Relaxed structures: amorphous SiO2/HfO2 with an oxide layer of 50% Sr and 50% Tb

Each slab has the added oxide between SiO2 below and HfO2 above. Learned potentials melted, quenched and relaxed it. DFT then relaxed only its middle, for up to 12 steps.

A slab (Hf24O106Si24Sr4Tb4), relaxed in r2SCAN:
162
Lattice="10.5 0 0 0 10.5 0 0 0 29" pbc="T T F"
O 8.519 3.264 5.238
O 7.074 5.351 5.167
O 4.987 6.878 5.327
O 9.658 9.838 5.358
O 0.181 1.954 5.506
O 0.359 4.674 5.518
O 10.15 7.222 5.529
O 5.812 2.971 5.605
O 3.707 4.437 5.641
O 2.232 6.563 5.596
O 7.643 7.976 5.607
Si 7.146 3.866 5.835
Si 6.57 6.749 5.817
Si 9.993 3.36 5.929
Si 3.713 6.039 5.989
Si 9.18 8.419 6.034
Si 0.732 6.16 6.098
Si 0.029 0.477 6.158
O 3.584 1.677 6.25
Si 4.358 3.107 6.339
O 1.559 10.446 6.366
Si 2.772 0.63 7.208
O 6.54 6.491 7.405
O 9.819 3.483 7.54
O 7.267 3.893 7.46
O 9.779 0.637 7.602
O 3.912 6.239 7.593
O 0.684 6.24 7.728
O 9.44 8.628 7.653
O 3.672 9.899 7.81
O 4.418 3.445 7.909
O 2.139 1.494 8.436
Si 8.556 4.02 8.415
Si 5.299 6.483 8.417
O 8.817 5.601 8.738
Si 9.726 9.904 8.678
O 5.256 7.99 9.034
Si 10.378 6.005 9.092
Si 4.143 9.175 9.203
O 0.734 9.756 9.274
Si 4.448 3.804 9.451
O 5.253 5.258 9.552
O 2.845 8.336 9.727
Si 2.077 2.263 9.855
O 8.609 3.313 9.877
O 2.86 3.715 9.869
O 0.178 7.35 9.902
O 8.734 9.983 9.949
Si 1.3 8.507 10.12
O 5.13 2.549 10.213
O 0.248 4.846 10.153
O 4.748 10.326 10.173
O 0.559 2.366 10.327
Si 10.006 3.505 10.758
Si 4.513 1.236 11.009
O 2.832 1.343 10.98
Si 8.908 10.093 11.623
O 1.302 8.667 11.718
O 10.175 0.461 12.051
Sr 8.123 6.316 12.053
O 9.233 8.54 12.194
O 9.716 3.681 12.319
O 7.609 0.135 12.371
O 4.955 1.263 12.496
O 0.033 6.462 12.837
O 6.228 7.868 12.752
Si 0.198 8.055 12.834
Tb 1.718 0.251 13.065
O 3.568 9.483 13.498
Tb 5.761 10.057 13.56
O 2.697 3.361 13.829
Tb 0.857 4.557 13.835
Sr 8.848 1.758 13.91
O 0.825 8.793 14.108
O 5.435 3.632 14.173
O 7.304 6.019 14.303
Si 6.317 7.335 14.265
O 0.602 1.304 14.504
Si 3.974 3.246 14.763
Tb 2.983 7.875 14.78
O 4.957 6.639 14.895
O 6.752 8.574 15.186
O 6.63 0.894 15.346
O 1.458 6.188 15.276
O 4.076 1.736 15.522
Hf 6.077 4.886 15.563
O 0.199 3.909 15.772
O 3.882 4.303 16.066
O 7.807 4.215 16.211
Si 5.537 1.522 16.321
O 3.738 9.082 16.317
Sr 1.419 1.926 16.508
Hf 0.584 5.479 16.89
O 5.79 3 16.965
Sr 7.413 9.182 17.372
O 5.423 0.54 17.692
O 10.406 7.263 17.727
O 5.934 5.454 17.831
O 2.248 5.218 18.021
O 2.05 0.024 18.118
Hf 3.908 9.454 18.148
O 9.575 10.168 18.087
Hf 7.55 3.988 18.15
Hf 4.167 4.146 18.152
O 9.375 4.921 18.167
O 3.105 2.552 18.489
Hf 0.653 8.969 18.619
O 7.868 2.097 18.718
O 2.554 8.057 18.733
O 5.344 8.251 18.803
O 0.392 2.196 19.108
O 7.821 7.531 19.178
O 5.593 3.211 19.419
Hf 9.339 0.999 19.557
Hf 5.93 1.31 19.644
Hf 9.408 6.365 19.595
Hf 6.077 6.609 19.581
Hf 2.095 1.339 19.669
Hf 2.148 6.364 19.727
O 4.079 5.499 19.947
O 4.097 0.254 20.03
O 7.599 5.148 20.088
O 0.438 7.719 20.138
O 7.499 0.06 20.153
O 0.604 5.178 20.208
O 0.588 10.376 20.214
O 2.325 1.185 21.78
O 5.83 1.181 21.78
O 9.328 1.184 21.784
O 2.325 6.435 21.782
O 5.83 6.432 21.777
O 9.331 6.433 21.777
O 2.329 3.906 21.977
O 5.828 3.904 21.97
O 9.329 3.904 21.979
O 2.327 9.157 21.979
O 5.829 9.153 21.973
O 9.328 9.156 21.974
Hf 0.579 5.021 22.266
Hf 4.079 5.02 22.262
Hf 7.579 5.019 22.26
Hf 0.577 10.271 22.266
Hf 4.079 10.269 22.263
Hf 7.578 10.271 22.264
Hf 2.328 2.433 23.366
Hf 5.828 2.434 23.363
Hf 9.328 2.433 23.37
Hf 2.327 7.683 23.367
Hf 5.829 7.682 23.363
Hf 9.327 7.682 23.363
O 0.578 1.139 23.741
O 4.078 1.137 23.735
O 7.579 1.138 23.74
O 0.576 6.388 23.74
O 4.08 6.386 23.736
O 7.579 6.388 23.733
O 0.579 3.581 23.793
O 4.079 3.579 23.788
O 7.574 3.581 23.79
O 0.575 8.831 23.791
O 4.079 8.828 23.79
O 7.577 8.83 23.791

A slab (Hf24O106Si24Sr4Tb4), relaxed in r2SCAN:
162
Lattice="10.5 0 0 0 10.5 0 0 0 29" pbc="T T F"
O 1.726 0.815 5.175
O 8.563 4.352 5.229
O 8.873 7.211 5.308
O 9.904 9.843 5.296
O 4.494 1.259 5.374
O 7.326 1.817 5.499
O 9.898 2.016 5.533
O 2.766 3.223 5.556
Si 0.227 0.651 5.837
O 5.592 3.574 5.78
O 6.58 5.995 5.837
Si 2.967 1.622 5.867
Si 8.563 2.838 5.914
Si 8.208 5.837 5.885
Si 5.797 2.002 6.042
O 1.761 5.754 6.061
Si 9.53 8.482 6.124
Si 2.728 4.519 6.51
Si 5.654 4.928 6.646
O 0.451 7.987 6.678
O 4.114 5.325 6.771
Si 1.43 6.865 7.212
O 8.553 8.902 7.337
O 0.432 0.506 7.453
O 2.876 1.287 7.462
O 8.455 3.114 7.528
O 8.64 5.703 7.455
O 5.712 1.647 7.613
O 4.402 9.745 7.666
O 2.737 7.598 7.842
O 2.188 3.916 7.925
O 6.353 4.644 8.092
Si 7.969 4.474 8.302
Si 1.719 0.686 8.437
Si 5.304 0.359 8.509
O 0.811 6.047 8.464
Si 3.429 8.838 8.564
Si 8.082 9.222 8.835
O 6.681 10.021 8.755
Si 1.66 4.851 9.139
O 2.152 9.747 9.076
O 7.735 7.756 9.624
O 1.289 1.565 9.743
O 8.373 4.161 9.819
O 4.328 8.328 9.791
O 9.088 9.956 9.809
O 4.795 0.854 9.906
O 2.876 5.436 10.036
O 0.568 4.194 10.109
Sr 6.852 0.887 11.151
Si 7.506 7.296 11.175
Sr 0.122 8.857 11.232
Si 1.107 1.505 11.348
Si 8.077 4.337 11.414
O 7.229 5.704 11.397
Si 4.563 8.325 11.375
Si 3.026 5.782 11.624
Si 0.568 4.32 11.714
O 6.071 7.884 11.705
O 10.147 0.883 11.784
O 2.143 0.408 11.919
O 3.322 7.381 11.877
O 1.241 2.909 12.142
O 7.514 3.039 12.141
O 8.715 7.71 12.15
O 4.528 9.777 12.092
O 9.549 4.595 12.222
O 1.473 5.574 12.218
O 4.101 4.904 12.344
Si 3.419 0.153 12.894
Si 9.627 0.567 13.333
O 8.018 0.398 13.363
O 4.055 1.464 13.524
O 10.386 9.727 13.856
O 2.84 9.607 14.012
Tb 5.127 5.445 14.125
O 7.184 5.007 14.166
O 10.097 1.772 14.32
Sr 8.894 6.569 14.406
Tb 8.064 3.057 14.518
O 4.695 7.549 14.543
Si 3.895 8.836 15.056
Tb 7.147 10.095 15.302
O 6.512 1.782 15.368
O 4.231 3.887 15.395
Hf 4.509 1.924 15.469
O 4.951 10.009 15.479
Tb 0.732 0.229 15.681
O 8.001 8.14 16.073
O 2.787 8.351 16.15
O 2.742 1.036 16.182
O 8.834 4.417 16.219
O 8.993 0.495 16.483
Sr 3.067 4.58 17.448
O 4.599 2.181 17.622
O 1.361 6.377 17.829
O 6.669 9.909 17.848
O 6.664 6.138 17.867
O 1.27 9.936 17.858
O 1.736 2.632 18.023
Hf 8.159 4.663 17.992
Hf 7.745 7.979 17.997
O 7.327 2.748 18.119
Hf 2.527 8.061 18.052
Hf 8.159 0.86 18.212
Hf 2.993 1.014 18.237
O 9.097 6.603 18.598
O 3.986 6.863 18.598
O 3.815 9.579 18.6
O 9.005 9.36 18.887
O 9.796 4.256 19.096
O 9.754 1.289 19.326
Hf 5.646 2.741 19.417
O 4.486 4.341 19.364
Hf 0.348 6.094 19.466
Hf 0.596 2.825 19.573
Hf 5.518 6.055 19.551
Hf 0.253 9.942 19.575
Hf 5.516 9.936 19.578
O 4.396 1.161 19.853
O 6.505 8.038 19.879
O 1.289 8.061 19.906
O 6.926 0.941 20.016
O 1.685 0.968 20.043
O 6.949 4.528 20.025
O 1.621 4.573 20.069
O 0.42 2.772 21.668
O 5.67 2.772 21.674
O 0.418 6.274 21.669
O 5.668 6.275 21.674
O 0.418 9.772 21.669
O 5.667 9.773 21.674
O 2.949 2.773 21.867
O 8.197 2.774 21.871
O 2.947 6.273 21.868
O 8.195 6.276 21.872
O 2.946 9.774 21.868
O 8.195 9.774 21.871
Hf 1.835 1.024 22.152
Hf 7.084 1.024 22.159
Hf 1.836 4.522 22.152
Hf 7.086 4.524 22.158
Hf 1.834 8.023 22.152
Hf 7.082 8.025 22.161
Hf 4.421 2.772 23.258
Hf 9.673 2.773 23.256
Hf 4.419 6.272 23.258
Hf 9.671 6.274 23.255
Hf 4.418 9.773 23.259
Hf 9.671 9.773 23.255
O 0.466 1.024 23.623
O 5.715 1.023 23.631
O 0.467 4.521 23.623
O 5.715 4.523 23.628
O 0.466 8.024 23.626
O 5.714 8.023 23.633
O 3.274 1.024 23.681
O 8.526 1.024 23.684
O 3.275 4.523 23.682
O 8.527 4.526 23.683
O 3.273 8.023 23.68
O 8.526 8.025 23.684

A slab (Hf24O106Si24Sr4Tb4), relaxed in r2SCAN:
162
Lattice="10.5 0 0 0 10.5 0 0 0 29" pbc="T T F"
O 9.453 1.031 5.213
O 2.692 1.472 5.226
O 0.976 9.902 5.205
O 3.265 4.152 5.448
O 9.105 8.671 5.412
O 3.424 9.337 5.398
O 4.354 6.725 5.471
O 8.498 3.562 5.595
Si 9.963 10.041 5.725
O 0.69 3.065 5.843
Si 2.359 10.477 5.82
O 5.934 4.643 5.883
O 8.193 6.123 5.939
Si 9.647 2.476 6.008
Si 2.338 2.895 5.976
Si 4.397 5.188 6.086
Si 4.208 8.184 6.218
Si 7.524 4.675 6.323
Si 8.807 7.499 6.545
O 5.645 8.907 6.497
O 9.979 10.101 7.347
O 10.143 7.243 7.408
O 2.252 0.192 7.452
O 2.799 2.696 7.532
O 9.347 2.107 7.571
O 3.351 7.867 7.571
O 7.481 0.161 7.699
O 3.961 5.355 7.654
O 7.769 8.031 7.652
Si 6.704 9.219 7.682
O 7.533 4.379 7.909
Si 9.003 0.622 8.128
Si 2.952 1.328 8.397
Si 3.072 6.487 8.407
O 1.5 6.109 8.54
O 4.458 0.77 8.661
Si 0.176 6.902 8.847
O 6.025 8.907 9.144
Si 7.049 4.731 9.432
O 9.701 5.897 9.627
O 9.162 0.34 9.712
O 0.526 8.194 9.721
O 6.964 6.343 9.785
O 2.235 1.596 9.87
O 5.653 4.12 9.931
O 3.594 6.641 9.937
O 0.575 3.641 10.107
Si 6.677 7.876 10.228
O 8.252 3.935 10.274
Si 9.783 4.527 10.464
Si 1.847 2.858 10.846
O 8.011 8.591 10.825
Sr 4.67 0.145 10.861
O 3.174 3.841 11.031
Si 8.9 10.006 11.117
Si 4.81 3.754 11.327
Si 3.727 7.44 11.324
O 5.38 7.899 11.298
Si 0.948 8.416 11.266
O 2.604 8.701 11.272
O 5.203 2.245 11.706
O 10.39 9.55 11.74
O 9.767 4.827 12.043
O 8.132 0.423 12.129
O 0.752 7.056 12.134
O 1.353 2.374 12.285
Sr 7.479 2.631 12.412
O 5.356 4.729 12.536
O 3.629 6.779 12.747
Si 10.436 5.959 13.03
Tb 5.726 7.007 13.626
O 5.691 9.186 13.639
O 9.214 6.617 13.838
O 0.891 5.027 13.959
Tb 0.588 2.822 14.245
Sr 3.322 4.889 14.303
O 8.685 3.103 14.418
O 4.737 0.975 14.77
Si 5.724 10.159 14.905
O 7.219 0.17 15.299
O 2.638 2.571 15.268
O 4.472 6.663 15.41
Sr 8.866 8.665 15.493
Tb 8.744 5.221 15.565
O 7.055 6.872 15.563
Si 4.031 1.984 15.843
O 5.026 3.299 16.101
O 10.076 0.374 16.219
Tb 8.454 1.788 16.154
O 10.313 3.591 16.212
O 5.145 9.326 16.21
O 10.12 6.543 16.485
Hf 5.541 7.209 16.922
O 4.072 1.23 17.329
O 7.419 4.802 17.542
O 1.899 5.163 17.796
O 7.005 8.748 17.77
O 9.658 8.684 17.836
O 6.732 1.648 17.853
O 1.535 1.651 17.932
Hf 5.767 3.675 17.925
O 1.605 8.757 17.92
Hf 0.579 3.491 17.971
Hf 5.526 10.215 18.077
Hf 0.281 10.418 18.053
O 4.811 5.539 18.152
Hf 0.381 6.939 18.188
O 9.431 2.223 18.287
O 4.511 8.313 18.417
O 9.997 4.899 18.843
O 4.267 3.286 19.245
Hf 2.988 1.652 19.309
Hf 3.122 5.087 19.323
Hf 8.249 8.675 19.347
Hf 8.178 5.368 19.442
Hf 2.916 8.819 19.427
Hf 8.022 1.577 19.47
O 9.347 10.485 19.51
O 4.175 0.025 19.565
O 9.477 7.058 19.665
O 7.107 3.504 19.836
O 2.055 6.906 19.811
O 6.837 10.379 19.841
O 1.809 3.456 19.856
O 6.973 6.944 19.87
O 1.653 10.482 19.878
O 2.91 1.702 21.529
O 8.16 1.702 21.531
O 2.909 5.196 21.527
O 8.159 5.198 21.532
O 2.908 8.701 21.525
O 8.157 8.7 21.53
O 0.382 1.705 21.726
O 5.631 1.697 21.719
O 0.38 5.2 21.723
O 5.631 5.194 21.724
O 0.38 8.701 21.725
O 5.63 8.696 21.721
Hf 6.749 3.446 22.012
Hf 1.499 3.453 22.014
Hf 6.745 6.946 22.013
Hf 1.494 6.95 22.009
Hf 6.747 10.447 22.012
Hf 1.496 10.452 22.011
Hf 4.164 1.696 23.113
Hf 9.412 1.701 23.116
Hf 4.16 5.194 23.113
Hf 9.412 5.199 23.116
Hf 4.158 8.695 23.11
Hf 9.409 8.699 23.115
O 5.311 3.443 23.538
O 8.118 3.45 23.489
O 0.06 3.452 23.542
O 2.868 3.45 23.489
O 0.056 6.949 23.538
O 5.305 6.944 23.537
O 2.864 6.951 23.48
O 8.114 6.953 23.488
O 2.866 10.447 23.484
O 5.308 10.446 23.534
O 8.115 10.45 23.487
O 0.057 10.451 23.537

A slab (Hf24O106Si24Sr4Tb4), relaxed in r2SCAN:
162
Lattice="10.5 0 0 0 10.5 0 0 0 29" pbc="T T F"
O 9.097 1.572 5.07
O 8.231 4.339 5.158
O 7.171 6.848 5.16
O 8.261 9.441 5.215
O 0.413 10.182 5.459
Si 9.341 0.075 5.721
O 5.529 4.785 5.83
Si 7.1 5.345 5.84
Si 7.196 8.347 5.847
O 3.192 10.084 5.811
Si 8.939 3.014 5.861
O 5.653 8.899 5.865
O 5.599 0.946 6.044
O 2.897 3.779 6.283
O 10.487 3.394 6.372
Si 4.717 10.113 6.431
Si 1.708 10.411 6.442
O 1.726 1.472 6.881
O 7.702 2.66 6.885
Si 1.526 3.075 6.946
Si 4.393 4.19 6.888
Si 6.295 1.896 7.182
O 9.164 0.213 7.338
O 7.541 5.536 7.4
O 7.702 8.119 7.377
O 5.116 2.912 7.584
O 1.435 9.415 7.699
O 4.487 10.1 8.04
O 4.138 5.215 8.121
Si 7.386 6.855 8.343
O 6.744 0.899 8.374
O 1.603 3.578 8.479
Si 8.28 0.438 8.659
O 5.848 6.997 8.842
O 10.46 5.538 8.953
Si 1.339 9.292 9.287
O 9.249 1.496 9.39
Si 4.953 5.753 9.412
O 8.405 6.916 9.548
Si 0.788 4.327 9.634
Si 4.183 9.943 9.632
O 0.391 8.047 9.701
O 8.01 9.733 9.733
O 2.878 8.956 9.779
Si 9.959 6.721 9.941
O 5.93 4.584 9.988
O 0.655 0.026 10.054
O 3.696 0.814 10.344
O 10.306 3.348 10.457
Si 10.457 1.576 10.555
O 1.817 5.026 10.644
O 5.45 9.389 10.556
O 4.079 6.217 10.691
Si 7.032 9.603 11.011
O 7.492 2.865 11.165
O 1.461 1.921 11.299
Si 6.604 4.183 11.395
O 10.061 6.448 11.496
Si 2.792 5.815 11.638
Si 2.735 1.019 11.683
O 7.601 8.304 11.817
O 9.547 1.206 11.894
O 7.086 0.384 12.032
O 7.509 5.438 11.95
Si 8.032 1.737 12.283
Sr 0.424 8.625 12.318
O 2.318 7.116 12.414
O 2.413 10.174 12.489
O 5.523 3.923 12.6
O 3.666 1.954 12.674
Sr 9.714 4.37 12.712
Si 7.499 6.94 12.732
O 3.093 4.639 12.759
Si 4.066 3.406 13.168
Sr 4.147 8.592 13.167
O 6.01 7.013 13.355
O 8.139 2.577 13.614
O 8.664 6.83 13.834
Tb 5.58 5.384 14.739
O 4.213 3.459 14.778
O 3.786 6.344 15.361
O 3.94 9.308 15.511
Sr 8.922 6.752 16.233
Tb 2.873 0.679 16.264
Tb 2.752 4.448 16.3
O 1.597 2.572 16.425
O 6.713 5.889 16.375
O 1.369 6.232 16.524
Hf 2.969 7.829 16.491
O 1.521 9.415 16.512
O 4.592 1.024 17.853
O 4.639 4.251 17.888
O 4.586 7.657 17.863
O 10.075 0.807 18.138
O 10.038 4.405 18.09
O 7.345 7.739 18.117
O 10.056 7.803 18.139
O 7.246 0.979 18.167
Tb 6.003 9.593 18.232
O 2.051 0.771 18.293
O 7.203 4.221 18.319
Hf 6.082 6.019 18.318
Hf 0.728 2.558 18.397
O 2.038 4.365 18.372
O 2.1 7.82 18.411
Hf 0.733 9.581 18.506
Hf 5.997 2.567 18.555
Hf 0.77 6.075 18.588
Hf 8.633 0.824 19.683
Hf 8.669 4.327 19.725
Hf 8.616 7.845 19.734
Hf 3.408 0.82 19.76
Hf 3.459 4.318 19.777
Hf 3.507 7.788 19.815
O 4.505 9.576 19.798
O 9.755 2.591 19.884
O 4.592 6.029 19.855
O 9.755 9.568 19.945
O 4.575 2.569 19.988
O 9.771 6.085 19.998
O 2.006 2.544 20.131
O 7.243 6.086 20.119
O 7.257 9.567 20.127
O 7.232 2.533 20.215
O 2.058 6.068 20.23
O 1.995 9.6 20.204
O 3.158 0.815 21.848
O 3.16 4.319 21.849
O 8.41 0.823 21.855
O 8.41 4.313 21.855
O 3.16 7.817 21.853
O 8.409 7.817 21.854
O 0.631 0.817 22.044
O 5.882 0.819 22.044
O 0.632 4.319 22.046
O 5.882 4.317 22.048
O 0.631 7.818 22.047
O 5.883 7.817 22.049
Hf 1.746 2.568 22.33
Hf 7 2.568 22.34
Hf 1.748 6.069 22.336
Hf 6.997 6.066 22.338
Hf 1.747 9.568 22.334
Hf 6.997 9.569 22.335
Hf 4.41 0.816 23.433
Hf 9.663 0.817 23.438
Hf 4.41 4.315 23.436
Hf 9.663 4.316 23.439
Hf 4.411 7.816 23.437
Hf 9.662 7.817 23.438
O 3.116 2.568 23.803
O 8.367 2.571 23.818
O 3.116 6.068 23.811
O 8.367 6.069 23.811
O 3.116 9.572 23.808
O 8.367 9.571 23.808
O 0.311 2.566 23.859
O 5.558 2.565 23.862
O 0.309 6.067 23.862
O 5.558 6.066 23.862
O 0.309 9.568 23.862
O 5.557 9.567 23.859

A slab (Hf24O106Si24Sr4Tb4), relaxed in r2SCAN:
162
Lattice="10.5 0 0 0 10.5 0 0 0 29" pbc="T T F"
O 8.393 4.509 5.109
O 8.244 7.063 5.099
O 7.973 9.884 5.184
O 0.347 5.81 5.32
O 7.394 2.097 5.451
O 5.726 4.216 5.584
O 3.001 4.612 5.613
Si 9.213 5.822 5.635
O 9.852 1.128 5.787
Si 7.237 3.66 5.888
Si 8.273 8.459 5.941
Si 8.248 0.815 5.96
O 0.649 3.451 6.031
Si 1.443 4.853 6.124
O 4.195 2.248 6.22
Si 4.308 3.884 6.307
O 9.821 8.393 6.377
Si 0.405 1.994 6.668
O 1.873 1.411 6.918
O 1.326 9.439 7.187
Si 3.43 1.327 7.308
O 9.158 5.789 7.262
O 7.431 8.527 7.356
O 3.8 10.243 7.412
O 7.784 0.582 7.514
O 7.485 3.846 7.501
O 1.698 5.361 7.654
Si 0.031 8.687 7.78
O 4.382 4.26 7.911
O 3.086 7.684 7.975
Si 2.68 9.255 8.035
O 10.147 2.132 8.063
Si 8.338 4.94 8.358
Si 7.905 9.722 8.394
Si 1.965 6.646 8.593
O 0.535 7.417 8.65
O 9.495 9.501 8.724
O 3.798 1.893 8.78
O 7.598 6.181 9.166
Si 4.144 3.425 9.357
O 9.226 4.122 9.421
O 2.27 9.841 9.477
Si 9.925 2.652 9.614
O 7.004 9.035 9.607
Sr 5.271 0.304 9.802
O 2.656 6.554 10.042
O 2.857 3.975 10.146
Si 6.967 7.354 10.083
O 8.91 1.613 10.339
O 5.31 3.097 10.373
O 5.477 6.777 10.375
O 0.716 2.722 10.571
O 4.068 8.762 10.784
Si 3.949 7.14 10.9
Si 2.746 9.774 11.073
Si 1.719 3.806 11.33
O 3.464 0.662 11.39
O 6.722 0.878 11.512
O 7.763 7.522 11.484
Si 8.285 1.007 11.721
O 0.902 5.103 11.691
O 8.975 10.012 11.934
O 1.71 9.048 11.996
O 3.629 6.553 12.327
Tb 4.939 1.989 12.462
Si 8.57 8.532 12.513
O 2.497 3.235 12.695
Tb 1.322 6.98 12.682
O 8.627 1.87 13.102
O 6.469 3.404 13.167
O 9.731 7.734 13.235
Sr 5.855 5.711 13.253
O 5.301 0.086 13.642
O 7.516 8.941 13.698
Si 7.834 3.145 13.962
O 5.025 8.004 13.981
O 8.681 4.457 14.175
Si 5.986 9.234 14.196
Si 2.921 3.495 14.327
O 4.021 2.29 14.491
O 3.666 4.891 14.503
O 1.494 6.676 14.806
Sr 8.896 0.226 15.019
Tb 3.592 6.997 15.335
O 7.523 2.4 15.427
Sr 9.739 6.142 15.372
Tb 4.113 0.406 15.548
O 1.806 3.094 15.452
O 6.005 6.085 15.592
O 2.675 9.312 15.69
O 6.21 9.653 15.757
O 0.029 0.146 16.827
O 7.928 0.508 17.222
O 2.676 0.949 17.349
Hf 6.799 2.313 17.323
O 7.879 7.796 17.294
O 5.339 0.845 17.436
O 0.412 4.501 17.365
Hf 6.504 6.168 17.377
Hf 1.669 9.458 17.378
Hf 1.85 2.874 17.463
O 5.891 4.111 17.486
O 2.861 7.464 17.478
O 5.348 7.911 17.549
O 2.99 4.612 17.726
O 0.279 7.694 17.656
Hf 6.752 9.436 17.8
O 8.409 5.513 18.047
Hf 1.561 6.101 18.118
Hf 9.537 0.676 18.496
O 8.351 2.551 18.525
O 0.384 2.37 18.855
Hf 9.594 4.09 18.884
Hf 9.129 7.434 18.919
Hf 4.526 4.125 19.021
O 3.065 9.566 19
Hf 4.114 0.831 19.057
Hf 4.135 7.853 19.144
O 8.497 9.441 19.117
O 3.107 2.587 19.198
O 0.592 10.053 19.226
O 5.365 6.025 19.283
O 5.668 2.419 19.409
O 0.068 5.817 19.569
O 5.607 9.587 19.564
O 2.545 6.554 19.842
O 7.856 6.894 20.5
O 10.165 7.915 20.756
O 9.647 3.749 20.913
O 4.505 4.265 21.054
Hf 0.43 9.795 21.128
O 4.522 0.885 21.214
O 7.136 0.883 21.163
O 9.843 0.988 21.191
O 7.033 4.33 21.172
O 4.572 7.735 21.178
O 1.751 4.358 21.397
Hf 1.081 6.354 21.379
Hf 6.012 2.612 21.549
Hf 6.118 6.145 21.579
O 1.823 0.699 21.721
Hf 0.68 2.556 21.656
O 1.844 8.303 21.927
Hf 5.919 9.824 21.892
Hf 8.694 7.566 22.251
O 6.718 8.093 22.381
Hf 8.605 4.258 22.575
O 9.997 5.991 22.587
Hf 8.473 0.945 22.728
Hf 3.299 4.361 22.699
O 9.433 9.466 22.69
Hf 3.539 7.707 22.836
Hf 3.398 1.081 22.86
O 4.645 2.682 23.09
O 7.366 2.697 23.058
O 7.567 5.932 23.077
O 4.724 5.973 23.099
O 2.269 6.116 23.14
O 9.841 2.615 23.209
O 2.168 2.691 23.262
O 4.099 9.662 23.285
O 6.856 0.002 23.467

A slab (Hf24O106Si24Sr4Tb4), relaxed in r2SCAN:
162
Lattice="10.5 0 0 0 10.5 0 0 0 29" pbc="T T F"
O 4.413 2.258 5.179
O 3.94 5.146 5.229
O 2.058 3.404 5.368
O 4.41 7.723 5.484
O 2.868 0.084 5.64
O 1.858 6.798 5.639
O 5.436 10.142 5.571
Si 3.628 3.621 5.713
O 9.622 7.086 5.687
O 7.02 7.79 5.845
Si 4.308 0.776 5.928
O 0.536 1.276 5.877
Si 3.434 6.524 5.965
Si 5.616 8.594 6.134
O 0.703 9.109 6.058
O 10.113 3.799 6.209
Si 0.883 2.815 6.297
O 7.891 5.193 6.318
Si 0.564 7.515 6.315
Si 8.194 6.815 6.439
Si 1.424 10.497 6.377
O 8.135 2.381 7.03
Si 8.693 3.921 6.982
O 3.928 3.719 7.302
O 4.317 1.161 7.52
O 3.536 6.479 7.575
O 1.507 2.741 7.814
O 5.439 8.671 7.751
O 0.491 7.145 7.912
O 1.609 0.13 7.998
O 6.822 0.281 8.048
O 8.406 7.182 8.019
Si 7.302 1.797 8.314
Si 4.563 2.6 8.257
O 6.127 2.892 8.354
O 8.848 4.271 8.543
Si 1.221 1.483 8.801
O 5.93 5.87 8.839
Si 4.577 6.546 8.792
Si 6.03 9.64 8.902
Si 9.74 7.282 8.958
O 10.194 1.33 9.23
O 7.912 1.812 9.82
O 4.037 2.882 9.751
O 9.711 8.62 9.828
O 4.86 10.341 9.801
Si 9.254 4.569 10.033
O 9.992 6.04 10.029
O 3.816 7.221 10.043
O 6.89 8.792 9.955
O 2.019 1.477 10.216
Si 9.355 1.718 10.639
O 10.212 3.387 10.588
Si 3.148 2.341 10.971
O 8.07 4.715 11.137
O 9.632 0.197 11.398
Si 9.657 9.092 11.384
Si 4.618 10.388 11.403
Si 6.701 8.661 11.563
Si 3.99 7.576 11.653
O 3.607 9.197 11.823
O 4.022 1.285 11.909
O 5.622 7.528 11.932
O 2.667 3.396 12.043
Sr 1.294 5.337 12.045
O 8.201 8.491 12.122
O 6.076 10.098 12.108
O 8.729 2.279 12.153
O 0.138 8.264 12.319
Si 8.289 3.809 12.475
O 3.017 6.78 12.567
O 9.513 4.62 13.32
O 7.023 3.716 13.391
Tb 9.12 7.037 13.851
Sr 1.771 9.387 13.9
Sr 7.21 1.298 14.166
Tb 3.09 2.906 14.275
O 1.283 4.359 14.474
O 7.01 6.255 14.472
O 3.853 5.007 14.726
O 5.165 2.636 14.798
Si 10.23 4.037 14.773
Hf 5.747 4.564 14.804
O 0.52 7.442 14.921
O 9.825 2.536 15.14
O 1.957 1.29 15.182
O 10.243 10.118 15.263
O 3.154 8.37 15.545
O 8.535 7.969 15.632
O 6.944 10.208 15.736
Tb 2.371 6.361 15.781
O 9.67 5.037 15.897
Hf 0.378 1.153 16.328
Hf 7.096 6.826 16.447
O 6.093 5.088 16.649
Hf 10.218 8.535 16.557
Tb 3.969 8.887 17.433
O 0.68 6.996 17.522
O 6.095 8.16 17.502
O 0.929 9.952 17.475
O 8.703 1.073 17.62
Hf 7.17 10.126 17.572
O 3.41 6.752 17.759
O 5.228 0.287 17.912
Hf 10.088 5.075 17.915
O 8.376 6.151 17.852
O 1.574 4.656 17.964
O 1.428 1.851 18.192
O 8.753 8.782 18.209
O 3.916 3.093 18.838
Sr 5.204 5.131 18.895
O 9.799 3.495 19.021
O 6.725 2.935 19.136
Hf 1.947 6.848 19.174
O 2.444 8.755 19.221
Hf 1.488 0.09 19.309
Hf 5.201 1.604 19.408
Hf 8.499 1.988 19.399
Hf 2.11 3.37 19.373
Hf 8.49 7.266 19.55
O 10.283 6.208 19.795
O 6.973 0.5 19.894
O 10.208 0.583 20.007
O 3.286 0.779 19.969
O 3.027 5.383 20.024
O 6.95 6.217 20.018
O 1.575 1.961 21.587
O 5.077 1.958 21.585
O 8.577 1.958 21.585
O 1.576 7.211 21.595
O 5.075 7.209 21.589
O 8.581 7.208 21.592
O 1.578 4.685 21.787
O 5.077 4.684 21.786
O 8.58 4.683 21.785
O 1.578 9.934 21.784
O 5.079 9.933 21.782
O 8.582 9.932 21.785
Hf 3.329 0.548 22.07
Hf 6.831 0.546 22.069
Hf 10.33 0.548 22.071
Hf 3.328 5.799 22.078
Hf 6.829 5.797 22.076
Hf 10.328 5.799 22.079
Hf 1.577 3.211 23.173
Hf 5.078 3.209 23.171
Hf 8.579 3.209 23.171
Hf 1.578 8.464 23.177
Hf 5.079 8.462 23.174
Hf 8.581 8.461 23.175
O 3.33 1.917 23.541
O 6.828 1.917 23.539
O 10.325 1.916 23.544
O 3.334 7.168 23.549
O 6.826 7.169 23.544
O 3.327 4.357 23.601
O 6.828 4.357 23.599
O 10.328 4.356 23.601
O 10.326 7.166 23.553
O 3.328 9.61 23.597
O 6.83 9.61 23.596
O 10.331 9.608 23.6
